Relaxed structures: P63/mmc Dy(0001) on Pnma TiSi(001)

4 cells of Dy(0001) on 2 of TiSi(001), with [2-1-10] along [010]; the film is strained by +3.7% and +0.2% in the plane and −1.3% along its normal. The learned potential PET-MAD placed the film on the substrate, for up to three pairs of terminations. DFT then relaxed up to 6 Å on each side of the interface, with the rest of the substrate held and the rest of the film rigid, and the same atoms of each slab alone.

The interface (Dy20Si20Ti20), relaxed in r2SCAN+rVV10:
60
Lattice="-7.2539 0 0 -3.6269 -6.4998 0 0 0 38.4" pbc="T T F"
Si -8.162 -6.284 6.995
Si -4.535 -6.284 6.995
Ti -6.35 -4.592 7.093
Ti -2.723 -4.592 7.093
Si -8.163 -2.946 7.919
Si -4.536 -2.946 7.919
Ti -6.349 -1.117 8.154
Ti -2.722 -1.117 8.154
Ti -8.162 -5.337 9.442
Ti -4.535 -5.337 9.442
Si -6.348 -3.519 9.477
Si -2.721 -3.519 9.477
Ti -8.161 -2.097 10.602
Ti -4.534 -2.097 10.602
Si -6.348 -0.286 10.553
Si -2.721 -0.286 10.553
Ti -6.347 -4.393 11.89
Ti -2.72 -4.393 11.89
Si -8.161 -6.214 11.973
Si -4.534 -6.214 11.973
Si -8.161 -2.964 13.023
Si -4.534 -2.964 13.023
Ti -6.347 -1.152 13.092
Ti -2.72 -1.152 13.092
Ti -8.158 -5.352 14.381
Ti -4.531 -5.352 14.381
Si -6.346 -3.535 14.476
Si -2.719 -3.535 14.476
Si -6.345 -0.282 15.489
Si -2.719 -0.283 15.49
Ti -8.159 -2.131 15.633
Ti -4.533 -2.131 15.633
Ti -6.345 -4.386 16.875
Ti -2.718 -4.386 16.875
Si -8.158 -6.208 16.988
Si -4.531 -6.208 16.988
Ti -6.343 -1.273 17.884
Ti -2.716 -1.273 17.885
Si -8.158 -3.13 18.192
Si -4.531 -3.13 18.192
Dy -8.157 -5.744 19.839
Dy -4.529 -5.744 19.839
Dy -6.345 -2.637 20.414
Dy -2.718 -2.637 20.414
Dy -6.342 -0.385 22.908
Dy -2.715 -0.385 22.908
Dy -8.158 -3.714 23.044
Dy -4.531 -3.714 23.044
Dy -8.15 -5.75 25.731
Dy -4.523 -5.75 25.731
Dy -6.337 -2.5 25.731
Dy -2.71 -2.5 25.731
Dy -8.153 -3.622 28.557
Dy -4.527 -3.622 28.557
Dy -6.34 -0.372 28.557
Dy -2.713 -0.372 28.557
Dy -8.152 -5.76 31.262
Dy -4.525 -5.76 31.262
Dy -6.339 -2.51 31.262
Dy -2.712 -2.51 31.262

The strained slab of P63/mmc Dy(0001) alone (Dy20), relaxed in r2SCAN+rVV10:
20
Lattice="-7.2539 0 0 -3.6269 -6.4998 0 0 0 25.6" pbc="T T F"
Dy -8.151 -5.785 7.331
Dy -4.521 -5.786 7.331
Dy -6.336 -2.536 7.335
Dy -2.709 -2.537 7.332
Dy -8.151 -3.665 10.021
Dy -4.524 -3.665 10.021
Dy -6.338 -0.415 10.021
Dy -2.711 -0.415 10.02
Dy -8.141 -5.784 12.806
Dy -4.514 -5.784 12.806
Dy -6.328 -2.534 12.806
Dy -2.701 -2.534 12.806
Dy -8.145 -3.656 15.633
Dy -4.518 -3.656 15.633
Dy -6.331 -0.406 15.633
Dy -2.704 -0.406 15.633
Dy -8.143 -5.794 18.338
Dy -4.516 -5.794 18.338
Dy -6.33 -2.544 18.338
Dy -2.703 -2.544 18.338
